Relaxed point defects in GaInO3 (Pna21)

Each is one defect in a periodic cell, named by the atoms that it adds and removes. Nearby atoms may have rearranged, and its site needn't be the most stable one. Unless it was free, the lattice is the bulk crystal's, which may come from another functional.

In in place of one O atom (Ga16In17O47, charge +5), loosely relaxed in r2SCAN:
80
Lattice="5.3675 9.0385 0 5.3675 -9.0385 0 5.3675 0 -9.8313" pbc="T T T"
In 8.909 -4.766 -9.809
In 8.88 4.236 -9.756
Ga 11.598 5.844 -9.652
Ga 9.155 -1.507 -9.641
In 6.153 0.468 -9.394
O 8.074 -2.812 -8.797
O 10.885 -1.639 -8.753
O 10.907 7.45 -8.79
O 13.604 -2.811 -8.652
O 13.486 0.015 -8.665
O 8.05 -0.084 -8.575
O 10.772 -4.358 -8.506
O 10.666 4.573 -8.515
O 7.898 2.829 -8.45
O 10.538 -7.249 -8.259
O 10.683 1.511 -8.298
O 13.277 3.041 -8.346
Ga 8.798 -7.505 -7.788
Ga 8.913 1.408 -7.811
Ga 11.54 3.079 -7.781
Ga 6.249 3.195 -7.741
In 12.495 -1.323 -7.374
In 7.136 -1.455 -7.109
In 9.69 5.835 -6.968
In 9.92 -3.292 -6.905
O 9.04 -1.578 -6.359
O 6.199 -3.001 -6.163
O 11.804 -2.854 -5.988
O 6.349 0.138 -5.99
O 8.922 4.237 -5.963
O 8.776 7.489 -5.976
O 8.83 -7.569 -5.914
O 8.868 1.473 -5.924
O 11.509 2.931 -5.886
O 6.151 3.012 -5.883
O 8.931 -4.718 -5.825
O 11.765 -0.115 -5.733
In 9.73 -0.283 -4.994
Ga 12.51 1.498 -4.98
Ga 9.779 -6.052 -4.868
In 4.635 -0.241 -4.907
Ga 7.118 1.452 -4.916
Ga 9.799 2.995 -4.894
In 7.143 -4.268 -4.842
In 7.22 4.573 -4.813
Ga 7.283 7.415 -4.647
O 5.229 1.589 -3.779
O 7.966 2.788 -3.75
O 7.87 -6.245 -3.698
O 2.606 -0.018 -3.663
O 10.625 1.466 -3.712
O 5.3 -4.64 -3.643
O 10.855 -1.658 -3.627
O 8.036 0.047 -3.633
O 5.342 4.4 -3.635
O 8.069 6.085 -3.575
O 8.161 -2.913 -3.516
O 5.44 -1.628 -3.49
Ga 4.418 -3.077 -2.921
Ga 9.883 -3.137 -2.905
Ga 7.179 -1.462 -2.909
In 11.539 -0.108 -2.468
In 3.659 1.296 -2.197
In 8.854 1.438 -2.16
In 6.314 -5.828 -2.126
In 6.225 3.263 -2.073
O 1.7 1.322 -1.266
O 7.115 1.681 -1.163
O 4.413 2.884 -1.158
O 4.526 -6.143 -1.149
O 7.169 -4.356 -0.981
O 4.558 -3.045 -1.028
O 7.298 -1.464 -1.025
O 4.375 -0.226 -0.985
O 9.97 -0.121 -1.045
O 7.146 4.784 -1.012
O 4.598 6.027 -1.025
Ga 6.289 -3.014 -0.096
Ga 9.05 -1.507 -0.063
In 6.182 0.309 -0.041

In in place of one O atom (Ga16In17O47, charge +2, atomic moments summing to 0.8 μB), loosely relaxed in r2SCAN:
80
Lattice="5.3675 9.0385 0 5.3675 -9.0385 0 5.3675 0 -9.8313" pbc="T T T"
In 8.942 4.177 -9.439
O 10.814 -4.5 -8.69
O 8.212 -2.884 -8.748
O 13.472 -2.889 -8.661
O 10.866 -1.677 -8.714
O 10.889 7.386 -8.683
O 8.108 -0.135 -8.567
O 13.373 -0.09 -8.618
O 10.623 1.695 -8.535
O 10.827 4.601 -8.549
O 10.652 -7.512 -8.417
O 7.908 2.77 -8.392
O 13.402 2.945 -8.393
Ga 8.902 -7.666 -7.922
Ga 6.178 3.03 -7.854
Ga 11.651 3.079 -7.85
Ga 8.96 1.346 -7.838
In 9.82 -3.17 -7.328
In 12.442 -1.364 -7.109
In 9.909 5.97 -7.129
In 7.229 -1.324 -7.042
O 11.545 -2.999 -6.068
O 6.307 -2.877 -6.109
O 9.107 4.299 -6.105
O 8.859 7.391 -6.115
O 8.847 -7.61 -6.026
O 9.049 -1.732 -5.996
O 11.639 0.21 -6.031
O 8.871 1.46 -5.979
O 6.164 3.018 -5.984
O 11.598 3.008 -5.984
O 6.282 0.159 -5.907
O 9.11 -4.569 -5.813
Ga 9.751 -6.192 -5.143
In 7.148 -4.313 -4.964
Ga 7.125 1.501 -4.952
Ga 9.857 3.001 -4.977
In 7.464 4.759 -4.992
In 4.511 -0.338 -4.933
In 9.904 -0.157 -4.915
Ga 12.489 1.444 -4.93
In 10.248 -3.249 -4.272
O 7.952 -6.155 -3.852
O 8.003 2.869 -3.875
O 10.668 1.671 -3.822
O 5.253 1.801 -3.797
O 5.361 -4.596 -3.685
O 2.737 0.11 -3.699
O 8.05 0.093 -3.685
O 8.042 -2.973 -3.49
O 5.443 -1.541 -3.462
O 10.878 -1.407 -3.536
O 8.184 6.155 -3.499
Ga 4.55 -3.078 -2.932
Ga 7.193 -1.383 -2.947
Ga 7.224 7.656 -2.932
In 6.304 3.353 -2.372
In 6.258 -5.939 -2.224
Ga 8.897 -4.047 -2.173
In 8.915 1.33 -2.152
In 3.67 1.403 -2.211
O 4.294 3.33 -1.474
O 4.461 -6.104 -1.263
O 1.837 1.564 -1.259
O 7.026 1.686 -1.34
O 7.321 -4.365 -1.101
O 4.629 -3.036 -1.05
O 7.252 -1.494 -1.058
O 1.894 -1.483 -1.045
O 4.449 -0.102 -1.006
O 9.792 -0.127 -0.96
O 7.107 4.717 -1.037
O 4.46 6.006 -0.883
In 3.512 -4.78 -0.058
Ga 6.357 -3.021 -0.062
Ga 3.628 -1.492 -0.075
Ga 6.263 6.044 -0.066
Ga 8.973 -1.499 -0.021
In 0.877 0.248 -0.009
In 6.244 0.298 -0.041

In in place of one O atom (Ga16In17O47, charge +4, atomic moments summing to 0.7 μB), loosely relaxed in r2SCAN:
80
Lattice="5.3675 9.0385 0 5.3675 -9.0385 0 5.3675 0 -9.8313" pbc="T T T"
In 8.917 -4.786 -9.806
In 8.875 4.236 -9.794
Ga 9.108 -1.496 -9.685
Ga 11.607 5.853 -9.643
In 6.111 0.512 -9.457
O 10.864 -1.635 -8.777
O 8.112 -2.822 -8.746
O 13.579 -2.814 -8.687
O 13.48 0.017 -8.674
O 10.878 7.408 -8.728
O 8.015 -0.069 -8.584
O 10.761 -4.351 -8.506
O 7.889 2.836 -8.461
O 10.654 4.565 -8.519
O 13.274 3.025 -8.353
O 10.676 1.503 -8.301
O 10.542 -7.271 -8.219
Ga 8.791 -7.514 -7.77
Ga 8.898 1.406 -7.812
Ga 11.536 3.077 -7.785
Ga 6.24 3.204 -7.74
In 12.476 -1.327 -7.413
In 7.131 -1.4 -7.084
In 9.868 -3.22 -6.953
In 9.706 5.868 -7
O 9.03 -1.514 -6.287
O 6.202 -2.964 -6.15
O 11.773 -2.841 -6.008
O 6.314 0.164 -5.955
O 8.757 7.5 -6.007
O 8.789 -7.545 -5.897
O 8.838 1.494 -5.934
O 6.15 3.047 -5.882
O 11.522 2.97 -5.902
O 8.924 4.301 -5.924
O 8.941 -4.67 -5.835
O 11.752 -0.091 -5.768
Ga 9.766 -6.027 -4.891
In 7.139 -4.253 -4.853
In 4.589 -0.219 -4.897
In 9.769 -0.22 -4.914
Ga 7.112 1.481 -4.908
Ga 12.455 1.499 -4.908
Ga 9.799 3.014 -4.903
In 7.204 4.613 -4.803
Ga 7.23 7.471 -4.717
O 5.214 1.626 -3.78
O 10.6 1.598 -3.791
O 7.888 -6.21 -3.706
O 2.62 -0.018 -3.691
O 7.933 2.825 -3.738
O 5.297 -4.599 -3.632
O 10.864 -1.628 -3.602
O 8.025 0.061 -3.637
O 5.347 4.407 -3.623
O 8.148 -2.903 -3.511
O 5.426 -1.603 -3.491
O 8.024 6.18 -3.538
Ga 4.411 -3.058 -2.932
Ga 9.874 -3.128 -2.93
Ga 7.167 -1.446 -2.922
In 6.28 -5.903 -2.172
In 8.989 1.339 -2.161
In 3.627 1.352 -2.218
In 6.282 3.217 -2.1
In 6.695 8.192 -2.054
O 1.667 1.243 -1.371
O 7.198 1.633 -1.204
O 4.552 -6.201 -1.084
O 10.027 -0.224 -1.08
O 4.479 2.859 -1.126
O 7.133 -4.407 -0.998
O 4.534 -3.043 -1.038
O 7.278 -1.48 -1.036
O 4.363 -0.203 -1.012
O 7.149 4.763 -0.991
O 4.595 5.997 -1.038
Ga 6.28 -3.029 -0.116
Ga 9.049 -1.509 -0.078
In 6.172 0.331 -0.076
